Relaxed structures from a DFT study of these cases:
- an O vacancy with added F near the interface of amorphous HfO2 on amorphous SiO2
- an O vacancy near the interface of amorphous HfO2 on amorphous SiO2

They can include metastable forms and reference structures, such as a clean host or a free molecule. Learned potentials proposed many of the starting structures, and made any amorphous part.

A periodic cell (FHf40O149Si35, charge -1), relaxed in r2SCAN:
225
Lattice="11 0 0 0 11 0 0 0 24.3671" pbc="T T T"
O 7.06 3.655 0.101
Si 8.052 2.347 0.18
Hf 8.068 7.343 0.17
Hf 3.288 10.709 0.264
O 0.809 8.612 0.475
O 1.23 3.272 0.561
O 7.095 1.192 0.875
Hf 4.362 7.574 0.952
O 9.371 2.789 1.056
Hf 10.637 4.645 1.135
O 1.573 0.226 1.302
O 8.76 5.715 1.312
O 6.283 8.009 1.29
Hf 10.816 10.212 1.266
O 9.084 8.663 1.45
Hf 7.355 10.073 1.524
O 3.985 0.828 1.861
O 3.426 9.239 1.896
O 9.152 0.155 1.974
Hf 2.272 2.119 2.068
O 0.626 5.932 2.309
O 4.211 3.285 2.408
O 3.44 6.687 2.501
Hf 5.701 1.899 2.637
O 7.444 2.904 2.89
O 5.88 10.78 2.891
O 0.324 1.704 2.989
Hf 7.853 4.889 3.007
O 0.257 9.1 2.99
Hf 9.35 1.907 3.1
O 9.845 4.156 3.193
Hf 1.684 7.629 3.293
O 1.835 3.678 3.379
O 5.902 5.383 3.417
O 7.683 9.244 3.366
Hf 3.729 10.456 3.522
Hf 3.873 4.935 3.6
Hf 9.421 8.273 3.567
O 2.629 1.066 3.934
O 8.251 6.635 3.999
O 8.293 0.615 4.364
Hf 0.377 5.057 4.354
O 10.971 7.115 4.536
O 2.757 8.822 4.513
O 5.462 1.696 4.593
O 2.224 6.02 4.638
Hf 6.717 10.193 4.853
Hf 1.188 2.07 4.986
O 10.046 2.403 5.176
O 7.605 4.402 5.217
O 4.725 10.235 5.205
O 3.937 3.903 5.328
Hf 6.588 6.302 5.349
O 6.18 8.257 5.32
O 0.353 0.223 5.542
O 9.328 8.966 5.473
O 4.567 6.313 5.593
O 1.298 3.939 5.812
O 10.136 5.313 6.024
Hf 9.302 0.384 6.093
Hf 4.201 8.393 6.165
Hf 4.524 2.195 6.296
Hf 8.966 3.672 6.451
O 2.496 1.666 6.59
Hf 2.816 5.215 6.623
Hf 9.912 7.273 6.586
O 7.408 10.642 6.701
O 7.87 6.628 6.913
Hf 1.055 10.125 7.034
O 8.445 1.85 7.144
O 0.684 8.139 7.185
O 2.987 9.829 7.21
O 4.982 0.596 7.498
O 6.016 2.876 7.547
O 3.209 7.056 7.517
O 10.039 10.353 7.677
O 3.465 3.701 7.939
O 5.169 8.729 7.893
O 1.272 5.524 8.008
O 0.101 2.996 8.054
Hf 6.866 0.941 8.229
O 8.864 4.298 8.363
O 5.643 5.696 8.381
Hf 1.9 2.26 8.508
O 1.147 0.351 8.634
O 9.806 6.779 8.629
Hf 7.728 5.987 8.894
Hf 4.096 10.405 8.93
Hf 1.696 7.378 8.983
Hf 5.199 3.851 9.211
Hf 10.785 4.647 9.171
Hf 4.839 7.387 9.337
O 3.451 1.339 9.53
O 6.144 10.435 9.548
O 8.524 1.058 9.619
O 3.179 8.691 9.602
Hf 10.303 10.727 9.649
O 6.902 7.58 9.707
O 0.414 8.843 9.815
O 3.305 6.175 10.043
O 6.021 2.095 10.061
O 6.957 4.45 10.122
O 8.996 9.314 10.232
O 1.438 3.53 10.275
O 0.733 6.155 10.48
Hf 8.034 2.77 10.616
F 9.025 5.841 10.665
O 9.894 3.505 10.784
Hf 10.094 7.627 10.824
Hf 7.13 9.294 10.921
O 4.043 3.755 10.961
O 0.012 0.817 11.094
O 5.178 8.307 11.313
O 4.037 10.632 11.336
Hf 4.241 1.715 11.42
Hf 2.473 5.064 11.448
Hf 0.321 2.557 11.846
O 8.293 7.809 12.087
Si 4.284 9.314 12.245
O 7.386 10.715 12.269
O 2.428 1.945 12.361
O 7.956 2.261 12.475
O 0.029 7.769 12.524
O 5.5 1.536 12.904
O 0.92 4.352 12.952
O 2.955 8.717 12.966
Si 7.036 1.062 13.09
O 3.318 5.882 13.062
O 5.292 9.645 13.498
O 0.335 1.874 13.748
Si 8.055 7.53 13.668
Si 1.872 1.447 13.84
O 2.057 10.882 13.998
O 7.796 5.951 14.052
Si 10.898 7.651 14.116
O 9.575 4.1 14.273
Si 2.318 9.348 14.327
Si 0.147 4.584 14.393
Si 4.165 6.015 14.413
Si 6.169 8.579 14.373
O 5.2 7.271 14.491
O 9.368 8.025 14.515
O 4.93 4.588 14.613
O 0.236 6.173 14.642
O 7.365 0.876 14.662
O 0.954 8.656 14.8
O 2.786 2.216 14.907
Si 8.356 4.825 15.073
O 3.348 9.279 15.578
O 6.816 9.456 15.613
O 7.153 3.888 15.676
O 0.68 3.924 15.776
O 3.332 6.242 15.813
Si 7.566 10.889 15.898
Si 5.548 3.934 15.963
O 4.915 2.474 16.325
O 9.144 10.921 16.314
Si 3.359 2.025 16.399
O 9.066 5.492 16.368
O 0.254 1.488 16.84
O 3.021 0.529 16.886
Si 3.325 9.961 17.039
Si 0.851 3.003 17.083
O 6.842 0.412 17.248
O 5.056 4.864 17.224
Si 4.132 6.212 17.228
O 2.45 2.955 17.374
Si 9.974 0.701 17.469
O 5.21 7.409 17.462
O 4.73 9.935 17.756
Si 8.868 5.77 17.932
O 2.357 9.09 17.997
O 7.549 6.614 18.143
O 9.129 1.857 18.263
Si 6.119 10.439 18.296
O 0.115 3.557 18.427
O 3.054 6.474 18.412
O 10.128 6.603 18.488
Si 6.369 7.561 18.586
O 6.939 9.076 18.623
O 10.377 10.619 18.611
O 8.656 4.396 18.753
Si 9.658 3.176 19.047
Si 2.565 7.891 19.075
O 5.9 0.263 19.651
O 1.154 7.639 19.747
Si 10.614 7.255 19.874
O 5.854 7.093 20.054
Si 9.882 10.229 20.105
O 3.602 8.373 20.243
O 9.812 8.622 20.231
O 8.42 10.826 20.439
O 9.675 2.949 20.665
Si 7.017 0.554 20.761
O 7.207 2.146 20.83
O 10.424 6.173 21.072
Si 4.714 7.559 21.108
O 10.942 10.884 21.144
Si 8.379 2.905 21.641
O 3.955 6.283 21.754
O 6.41 0.024 22.147
O 7.83 4.366 22.051
O 5.449 8.529 22.204
O 1.055 7.483 22.529
Si 0.453 0.296 22.611
O 1.005 1.839 22.602
Si 10.678 6.562 22.632
O 5.222 4.211 22.7
O 2.626 4.08 22.777
Si 3.893 5.127 22.908
O 1.758 10.244 22.938
O 8.603 2.074 23.03
Si 6.151 9.731 23.047
Si 6.7 4.63 23.197
O 9.445 7.428 23.161
Si 1.984 2.779 23.518
Si 1.639 8.617 23.484
O 6.745 6.163 23.62
O 10.855 5.32 23.657
O 3.217 8.554 23.848
O 7.518 9.321 23.824
O 10.436 10.952 23.785
O 3.09 1.756 24.126
O 3.934 5.886 24.327
O 5.232 10.215 24.299

A periodic cell (FHf40O149Si35, net moment 1 μB), relaxed in r2SCAN:
225
Lattice="11 0 0 0 11 0 0 0 24.3671" pbc="T T T"
O 7.058 3.656 0.098
Si 8.045 2.346 0.181
Hf 8.065 7.345 0.16
Hf 3.284 10.71 0.261
O 0.813 8.61 0.481
O 1.222 3.276 0.563
O 7.086 1.195 0.882
Hf 4.359 7.575 0.946
O 9.365 2.79 1.055
Hf 10.632 4.646 1.138
O 1.567 0.226 1.309
O 8.753 5.719 1.312
O 6.28 8.012 1.281
Hf 10.812 10.21 1.264
O 9.079 8.664 1.45
Hf 7.352 10.072 1.521
O 3.98 0.829 1.86
O 3.424 9.241 1.893
O 9.148 0.157 1.976
Hf 2.266 2.119 2.063
O 0.616 5.938 2.319
O 4.207 3.288 2.401
O 3.431 6.686 2.494
Hf 5.698 1.9 2.623
O 7.437 2.912 2.892
O 5.875 10.779 2.888
O 0.316 1.71 2.995
Hf 7.846 4.896 2.999
O 0.25 9.099 2.994
Hf 9.341 1.911 3.097
O 9.836 4.161 3.198
Hf 1.677 7.629 3.287
O 1.829 3.681 3.381
O 5.895 5.393 3.42
O 7.679 9.245 3.368
Hf 3.723 10.459 3.515
Hf 3.867 4.936 3.583
Hf 9.415 8.273 3.564
O 2.625 1.072 3.937
O 8.248 6.635 4.006
O 8.288 0.62 4.368
Hf 0.37 5.059 4.357
O 10.961 7.116 4.55
O 2.755 8.819 4.511
O 5.463 1.695 4.585
O 2.219 6.023 4.637
Hf 6.711 10.2 4.847
Hf 1.18 2.077 4.978
O 10.033 2.413 5.184
O 7.589 4.406 5.226
O 4.719 10.238 5.201
O 3.937 3.913 5.323
Hf 6.583 6.306 5.349
O 6.179 8.263 5.326
O 0.341 0.233 5.548
O 9.327 8.967 5.478
O 4.561 6.323 5.598
O 1.297 3.941 5.817
O 10.133 5.311 6.04
Hf 9.292 0.397 6.095
Hf 4.196 8.399 6.147
Hf 4.52 2.202 6.273
Hf 8.951 3.682 6.451
O 2.494 1.671 6.588
Hf 2.818 5.224 6.607
Hf 9.905 7.278 6.579
O 7.401 10.651 6.702
O 7.873 6.63 6.922
Hf 1.037 10.127 7.032
O 8.441 1.86 7.157
O 0.674 8.14 7.198
O 2.97 9.83 7.199
O 4.973 0.606 7.483
O 6.011 2.883 7.538
O 3.218 7.062 7.527
O 10.026 10.358 7.691
O 3.46 3.715 7.937
O 5.156 8.753 7.887
O 1.276 5.533 8.009
O 0.098 2.992 8.065
Hf 6.852 0.954 8.213
O 8.859 4.302 8.382
O 5.643 5.711 8.381
Hf 1.904 2.264 8.492
O 1.151 0.347 8.64
O 9.802 6.778 8.656
Hf 7.725 5.998 8.903
Hf 4.064 10.421 8.898
Hf 1.703 7.382 8.973
Hf 5.196 3.86 9.193
Hf 10.793 4.65 9.154
Hf 4.835 7.403 9.316
O 3.452 1.36 9.524
O 6.111 10.46 9.545
O 8.516 1.05 9.625
O 3.174 8.705 9.61
O 6.897 7.608 9.704
Hf 10.292 10.742 9.654
O 0.415 8.845 9.822
O 3.304 6.191 10.047
O 6.022 2.11 10.059
O 6.95 4.462 10.122
O 1.438 3.549 10.277
O 9.006 9.319 10.315
O 0.73 6.174 10.487
Hf 8.041 2.788 10.592
F 8.949 5.922 10.733
O 9.889 3.555 10.798
Hf 10.111 7.636 10.794
Hf 7.095 9.33 10.89
O 4.045 3.769 10.953
O 0.006 0.849 11.084
O 5.167 8.328 11.32
O 4.002 10.657 11.339
Hf 4.244 1.738 11.408
Hf 2.48 5.067 11.433
Hf 0.318 2.584 11.841
O 8.107 7.851 12.206
Si 4.231 9.323 12.204
O 7.33 10.713 12.281
O 2.43 1.97 12.357
O 7.959 2.265 12.453
O 10.919 7.754 12.565
O 5.491 1.563 12.913
O 0.932 4.374 12.965
O 2.923 8.709 12.951
Si 7.025 1.085 13.072
O 3.359 5.875 13.056
O 5.225 9.672 13.502
O 0.339 1.895 13.747
Si 8.114 7.445 13.735
Si 1.875 1.465 13.832
O 2.056 10.894 13.984
O 7.75 5.936 14.158
Si 10.898 7.642 14.157
O 9.579 4.122 14.268
Si 2.303 9.362 14.311
Si 0.163 4.583 14.406
Si 4.195 5.969 14.403
Si 6.016 8.651 14.433
O 5.277 7.238 14.465
O 7.378 0.881 14.645
O 4.98 4.565 14.622
O 9.355 7.995 14.605
O 0.254 6.174 14.679
O 0.939 8.679 14.802
O 2.796 2.214 14.908
Si 8.374 4.776 15.137
O 3.361 9.267 15.543
O 6.922 9.416 15.531
O 7.173 3.837 15.717
O 0.685 3.918 15.787
O 3.387 6.253 15.796
Si 7.641 10.902 15.865
Si 5.563 3.896 15.984
O 4.926 2.438 16.33
O 9.209 10.922 16.274
Si 3.362 2.009 16.401
O 9.105 5.442 16.407
O 0.29 1.481 16.845
O 3.017 0.511 16.879
Si 3.343 9.948 17.016
Si 0.87 3 17.098
O 6.897 0.356 17.215
O 5.058 4.833 17.23
Si 4.153 6.191 17.234
O 2.471 2.951 17.377
Si 10.011 0.693 17.468
O 5.237 7.382 17.458
O 4.79 9.92 17.642
Si 8.895 5.745 17.97
O 2.397 9.071 17.98
O 7.566 6.587 18.133
O 9.15 1.846 18.246
Si 6.146 10.41 18.273
O 0.13 3.544 18.442
O 3.061 6.457 18.396
O 10.15 6.594 18.5
Si 6.39 7.528 18.598
O 6.951 9.046 18.616
O 10.388 10.601 18.603
O 8.672 4.377 18.789
Si 9.675 3.151 19.064
Si 2.586 7.876 19.07
O 5.906 0.254 19.606
O 1.175 7.643 19.741
Si 10.636 7.252 19.886
O 5.873 7.062 20.06
Si 9.887 10.222 20.103
O 3.64 8.361 20.216
O 9.826 8.615 20.232
O 8.415 10.81 20.407
Si 7.015 0.54 20.736
O 9.684 2.907 20.676
O 7.209 2.13 20.811
O 10.443 6.167 21.076
Si 4.729 7.541 21.11
O 10.935 10.89 21.142
Si 8.375 2.883 21.641
O 3.95 6.276 21.747
O 7.832 4.347 22.042
O 6.398 0.004 22.112
O 5.457 8.513 22.204
O 1.057 7.487 22.528
Si 0.448 0.298 22.612
O 0.999 1.84 22.603
Si 10.683 6.564 22.638
O 5.223 4.209 22.692
O 2.622 4.08 22.779
Si 3.894 5.122 22.906
O 1.754 10.246 22.938
O 8.586 2.053 23.031
Si 6.149 9.728 23.04
Si 6.703 4.625 23.187
O 9.447 7.432 23.155
Si 1.976 2.782 23.519
Si 1.639 8.62 23.486
O 6.755 6.16 23.602
O 10.856 5.325 23.665
O 3.218 8.557 23.843
O 7.517 9.328 23.82
O 10.432 10.948 23.784
O 3.079 1.76 24.134
O 3.941 5.886 24.321
O 5.228 10.224 24.284

A periodic cell (FHf40O149Si35, charge +1), relaxed in r2SCAN:
225
Lattice="11 0 0 0 11 0 0 0 24.3671" pbc="T T T"
O 7.037 3.712 0.083
Hf 8.051 7.369 0.135
Si 7.987 2.389 0.19
Hf 3.316 10.775 0.214
O 0.809 8.737 0.546
O 1.22 3.277 0.557
O 7.016 1.274 0.933
Hf 4.349 7.618 0.89
O 9.31 2.817 1.076
Hf 10.62 4.624 1.138
O 6.263 8.021 1.228
O 1.638 0.284 1.263
Hf 10.821 10.4 1.342
O 9.052 8.737 1.384
O 8.738 5.845 1.474
Hf 7.263 10.095 1.467
O 3.991 0.9 1.862
O 3.417 9.278 1.88
O 9.023 0.16 1.968
Hf 2.242 2.119 2.058
O 0.671 5.888 2.272
O 4.182 3.389 2.51
O 3.467 6.714 2.465
Hf 5.664 1.964 2.683
O 0.183 1.447 2.919
O 5.832 10.798 2.92
O 7.384 3.029 2.97
O 0.217 9.155 2.98
Hf 9.249 1.895 3.09
O 9.833 4.14 3.222
Hf 7.921 4.982 3.177
Hf 1.656 7.66 3.187
O 7.553 9.154 3.29
O 1.554 3.494 3.401
Hf 9.351 8.305 3.383
Hf 3.726 10.467 3.491
O 5.998 5.513 3.616
Hf 4.02 5.096 3.658
O 2.559 1.026 3.919
Hf 0.405 5.014 4.308
O 8.36 6.682 4.309
O 8.178 0.61 4.352
O 10.94 7.129 4.384
O 2.755 8.768 4.472
O 5.373 1.695 4.624
O 2.212 5.995 4.583
Hf 6.677 10.121 4.829
Hf 1.119 1.991 4.966
O 9.999 2.325 5.164
O 4.685 10.187 5.216
O 3.881 3.889 5.315
O 9.288 9.118 5.288
O 7.66 4.437 5.438
O 6.166 8.192 5.433
Hf 6.57 6.239 5.646
O 4.51 6.292 5.556
O 0.285 0.171 5.659
O 1.268 3.884 5.818
O 10.194 5.322 6.005
Hf 9.2 0.357 6.063
Hf 4.145 8.367 6.109
Hf 9.841 7.328 6.173
Hf 4.447 2.197 6.314
Hf 9.11 3.634 6.548
O 2.419 1.636 6.607
Hf 2.753 5.152 6.563
O 7.302 10.664 6.686
O 8.078 6.811 7.051
O 8.384 1.852 7.154
O 0.436 8.054 7.165
Hf 0.829 10.104 7.204
O 3.162 7.015 7.417
O 2.768 9.69 7.363
O 4.885 0.559 7.522
O 5.906 2.892 7.575
O 9.809 10.308 7.754
O 3.409 3.698 7.937
O 5.092 8.732 7.891
O 0.005 3.058 8.021
O 1.234 5.531 8.035
O 5.817 5.775 8.078
Hf 6.767 0.994 8.2
Hf 1.828 2.253 8.482
O 8.826 4.285 8.454
O 0.872 0.466 8.68
Hf 1.721 7.419 8.758
Hf 7.765 6.016 8.904
Hf 4.025 10.339 8.928
Hf 5.104 4.006 9.221
Hf 10.823 4.636 9.252
Hf 4.927 7.368 9.344
O 3.319 1.273 9.488
O 9.701 6.461 9.497
O 8.426 1.114 9.643
O 0.468 8.949 9.628
O 6.11 10.444 9.568
O 3.214 8.481 9.673
Hf 10.07 10.835 9.716
O 3.797 5.794 9.912
O 6.966 7.569 9.858
O 5.961 2.199 10.035
O 6.88 4.619 10.184
O 1.38 3.559 10.28
O 1.104 6.322 10.502
Hf 7.957 2.901 10.585
O 9.069 9.258 10.67
O 9.819 3.709 10.905
Hf 10.496 7.758 10.855
O 3.99 3.642 10.997
Hf 7.043 9.378 10.968
O 10.828 0.912 11.133
O 3.894 10.578 11.233
O 5.15 8.334 11.303
Hf 4.175 1.669 11.374
Hf 2.598 5.074 11.436
Hf 0.268 2.626 11.892
F 8.961 6.603 12.164
Si 4.17 9.304 12.182
O 7.329 10.878 12.18
O 2.359 1.887 12.33
O 7.823 2.431 12.446
O 0.244 7.888 12.636
O 5.403 1.553 12.894
O 1.012 4.37 12.968
O 3.481 5.9 13.002
O 7.276 8.214 13.046
O 2.909 8.694 12.992
Si 6.966 1.183 13.055
O 5.186 9.76 13.401
Si 8.352 7.13 13.586
Si 1.841 1.434 13.837
O 0.315 1.924 13.772
O 1.965 10.859 13.993
Si 0.073 7.619 14.206
Si 6.11 8.701 14.175
O 9.63 4.168 14.254
O 7.703 5.877 14.307
Si 0.236 4.558 14.428
Si 4.312 6.034 14.375
O 5.337 7.318 14.402
Si 2.335 9.361 14.374
O 9.471 7.851 14.462
O 7.392 0.923 14.591
O 5.085 4.619 14.605
O 0.407 6.141 14.69
O 2.79 2.176 14.888
O 1.021 8.65 14.975
Si 8.417 4.705 15.21
O 6.999 9.401 15.329
O 3.443 9.322 15.546
O 3.456 6.282 15.744
O 7.215 3.767 15.772
O 0.697 3.872 15.808
Si 7.627 10.876 15.776
Si 5.594 3.902 15.977
O 4.929 2.451 16.276
O 9.18 10.925 16.259
Si 3.377 2.005 16.384
O 9.182 5.358 16.463
O 3.071 0.514 16.895
O 0.285 1.445 16.86
Si 3.362 9.947 17.041
O 6.808 0.309 17.088
Si 0.879 2.955 17.124
O 5.065 4.826 17.218
Si 4.19 6.206 17.201
O 2.483 2.93 17.372
O 5.297 7.367 17.429
Si 9.983 0.674 17.467
O 4.756 9.854 17.767
O 2.354 9.072 17.944
Si 8.934 5.717 18.015
O 7.607 6.563 18.138
O 9.13 1.835 18.248
Si 6.162 10.39 18.23
O 3.082 6.483 18.347
O 0.141 3.496 18.468
O 10.186 6.579 18.527
O 7.021 9.05 18.542
Si 6.439 7.536 18.568
O 10.345 10.587 18.613
O 8.7 4.365 18.855
Si 2.594 7.888 19.038
Si 9.682 3.116 19.092
O 5.964 0.271 19.544
O 1.212 7.627 19.765
Si 10.672 7.248 19.906
O 5.912 7.123 20.047
Si 9.88 10.214 20.125
O 3.654 8.389 20.172
O 9.86 8.607 20.26
O 8.408 10.779 20.467
Si 7.011 0.539 20.723
O 9.693 2.854 20.703
O 7.207 2.127 20.813
O 10.483 6.167 21.104
Si 4.732 7.569 21.068
O 10.915 10.908 21.165
Si 8.369 2.87 21.648
O 3.947 6.297 21.686
O 7.839 4.346 22.024
O 6.324 0.016 22.079
O 5.417 8.519 22.216
Si 0.436 0.35 22.619
O 1.002 1.887 22.585
O 1.049 7.511 22.615
O 5.215 4.241 22.655
Si 10.68 6.583 22.66
O 2.606 4.131 22.768
Si 3.89 5.161 22.858
O 1.738 10.3 22.944
Si 6.136 9.737 23.012
O 8.54 2.053 23.056
Si 6.698 4.648 23.148
O 9.442 7.457 23.151
Si 1.986 2.818 23.496
Si 1.604 8.692 23.532
O 6.775 6.183 23.557
O 10.796 5.334 23.694
O 10.449 0.05 23.834
O 3.199 8.634 23.838
O 7.513 9.346 23.776
O 3.114 1.806 24.088
O 3.943 5.941 24.267
O 5.273 10.238 24.316

A periodic cell (FHf40O149Si35, charge +1), relaxed in r2SCAN:
225
Lattice="11 0 0 0 11 0 0 0 24.3671" pbc="T T T"
O 7.04 3.666 0.104
Hf 8.027 7.357 0.11
Si 8.011 2.351 0.185
Hf 3.256 10.733 0.262
O 0.781 8.631 0.476
O 1.183 3.281 0.581
O 7.05 1.217 0.921
Hf 4.327 7.586 0.925
O 9.331 2.799 1.066
Hf 10.6 4.66 1.13
Hf 10.784 10.241 1.238
O 1.537 0.248 1.318
O 8.718 5.763 1.349
O 6.245 8.02 1.254
O 9.039 8.684 1.415
Hf 7.296 10.085 1.498
O 3.943 0.852 1.883
O 3.375 9.246 1.908
O 9.111 0.156 1.983
Hf 2.224 2.13 2.084
O 0.589 5.949 2.325
O 4.189 3.319 2.444
O 3.415 6.688 2.49
Hf 5.671 1.921 2.644
O 7.405 2.952 2.934
O 5.833 10.79 2.902
O 0.278 1.694 3.032
Hf 7.846 4.928 3.034
O 0.22 9.105 2.968
Hf 9.303 1.91 3.1
O 9.811 4.169 3.216
Hf 1.668 7.652 3.251
O 7.622 9.238 3.347
O 1.778 3.678 3.41
O 5.898 5.435 3.494
Hf 9.368 8.296 3.469
Hf 3.689 10.471 3.522
Hf 3.866 4.972 3.614
O 2.59 1.077 3.974
O 8.259 6.656 4.091
Hf 0.363 5.056 4.345
O 8.251 0.624 4.382
O 10.915 7.144 4.531
O 2.732 8.81 4.515
O 5.429 1.701 4.608
O 2.184 6.042 4.639
Hf 6.675 10.203 4.845
Hf 1.142 2.064 5.018
O 10.007 2.393 5.205
O 4.68 10.242 5.219
O 7.579 4.437 5.321
O 3.899 3.926 5.356
Hf 6.554 6.309 5.402
O 6.156 8.267 5.364
O 9.321 9.045 5.403
O 4.522 6.337 5.606
O 0.319 0.228 5.675
O 1.268 3.946 5.843
O 10.143 5.327 6.05
Hf 9.246 0.392 6.112
Hf 4.149 8.412 6.145
Hf 4.478 2.204 6.285
Hf 9.886 7.338 6.375
Hf 8.975 3.684 6.486
O 2.456 1.694 6.648
Hf 2.77 5.223 6.617
O 7.353 10.665 6.707
O 7.954 6.723 6.958
O 8.4 1.87 7.17
Hf 0.931 10.125 7.185
O 0.5 8.105 7.305
O 2.873 9.823 7.263
O 4.942 0.605 7.501
O 3.135 7.089 7.488
O 5.949 2.901 7.558
O 9.903 10.367 7.8
O 5.11 8.765 7.901
O 3.413 3.757 7.983
O 0.042 3.005 8.085
O 1.234 5.552 8.091
Hf 6.818 0.986 8.222
O 5.637 5.755 8.307
O 8.81 4.295 8.419
Hf 1.866 2.276 8.541
O 1.038 0.391 8.743
Hf 7.656 6.016 8.869
Hf 4.046 10.435 8.92
Hf 1.751 7.38 8.996
Hf 5.152 3.911 9.196
Hf 10.79 4.622 9.208
O 9.669 6.571 9.18
Hf 4.853 7.433 9.35
O 3.426 1.378 9.523
O 3.177 8.695 9.645
O 6.111 10.47 9.556
O 8.477 1.097 9.656
O 6.918 7.632 9.759
Hf 10.165 10.811 9.763
O 0.424 8.877 9.853
O 3.366 6.152 10.008
O 6.014 2.177 10.06
O 6.918 4.567 10.163
O 1.377 3.594 10.324
Hf 8.009 2.881 10.6
O 0.847 6.276 10.653
O 9.026 9.296 10.653
Hf 10.238 7.615 10.785
O 9.817 3.797 10.917
O 4.034 3.773 10.962
Hf 7.024 9.397 10.97
O 10.856 1.025 11.114
O 5.132 8.36 11.297
O 3.978 10.677 11.306
Hf 4.213 1.757 11.432
Hf 2.557 5.103 11.508
F 8.449 6.587 11.706
Hf 0.251 2.719 11.944
Si 4.182 9.344 12.196
O 7.254 10.911 12.18
O 2.392 2.013 12.343
O 7.902 2.424 12.469
O 10.236 7.402 12.844
O 2.835 8.724 12.867
O 5.441 1.663 12.95
O 3.523 5.952 13.02
O 7.402 8.291 13.036
Si 6.99 1.217 13.085
O 1.067 4.432 13.072
Si 8.544 7.142 13.404
O 5.175 9.681 13.464
Si 1.888 1.496 13.835
O 0.35 1.932 13.79
O 2.08 10.922 13.926
O 7.884 5.788 14.005
Si 6.223 8.673 14.172
Si 2.229 9.376 14.24
O 9.753 4.117 14.309
Si 4.386 6.04 14.376
O 5.481 7.268 14.426
Si 10.765 7.571 14.442
Si 0.312 4.597 14.542
O 7.425 0.937 14.612
O 5.093 4.588 14.572
O 0.768 8.789 14.579
O 2.823 2.231 14.902
O 0.448 6.196 14.856
O 9.22 7.765 14.858
Si 8.453 4.724 15.103
O 7.03 9.433 15.343
O 3.206 9.173 15.495
O 7.25 3.785 15.671
O 3.527 6.282 15.745
Si 7.709 10.874 15.775
O 0.797 3.907 15.91
Si 5.636 3.872 15.929
O 4.999 2.406 16.246
O 9.286 10.94 16.183
Si 3.442 1.971 16.373
O 9.13 5.401 16.401
O 3.102 0.457 16.792
O 0.371 1.435 16.867
Si 3.383 9.887 16.94
O 6.993 0.282 17.158
Si 0.975 2.929 17.186
O 5.106 4.778 17.188
Si 4.22 6.151 17.213
Si 10.048 0.666 17.43
O 2.58 2.863 17.421
O 4.883 9.833 17.432
O 5.303 7.309 17.523
Si 8.96 5.706 17.968
O 2.47 9.061 17.979
O 9.201 1.822 18.22
O 7.636 6.526 18.215
Si 6.188 10.337 18.171
O 3.08 6.418 18.337
O 0.237 3.438 18.543
O 10.227 6.567 18.463
Si 6.455 7.473 18.645
O 6.988 8.998 18.606
O 10.372 10.553 18.565
O 8.782 4.34 18.796
Si 2.638 7.837 19.038
Si 9.738 3.089 19.088
O 5.898 0.197 19.495
O 1.23 7.617 19.731
Si 10.688 7.231 19.857
O 5.95 7.043 20.128
Si 9.877 10.194 20.071
O 3.698 8.316 20.181
O 9.868 8.586 20.213
O 8.396 10.758 20.385
Si 6.976 0.479 20.657
O 9.665 2.825 20.697
O 7.176 2.067 20.779
O 10.467 6.154 21.06
Si 4.751 7.505 21.116
O 10.909 10.892 21.119
Si 8.33 2.817 21.623
O 3.939 6.248 21.732
O 7.789 4.288 22.016
O 6.323 10.947 22.026
O 5.41 8.464 22.268
O 1.042 7.497 22.531
Si 0.417 0.31 22.585
O 0.969 1.852 22.606
Si 10.67 6.57 22.617
O 5.189 4.184 22.711
O 2.584 4.09 22.798
Si 3.87 5.114 22.903
O 1.726 10.267 22.936
O 8.523 2.015 23.04
Si 6.104 9.725 23.023
O 9.425 7.435 23.128
Si 6.68 4.6 23.166
Si 1.939 2.79 23.528
Si 1.609 8.642 23.48
O 6.757 6.14 23.567
O 10.823 5.344 23.673
O 7.483 9.348 23.807
O 10.404 10.964 23.767
O 3.186 8.59 23.854
O 3.045 1.775 24.153
O 3.925 5.901 24.311
O 5.209 10.259 24.283
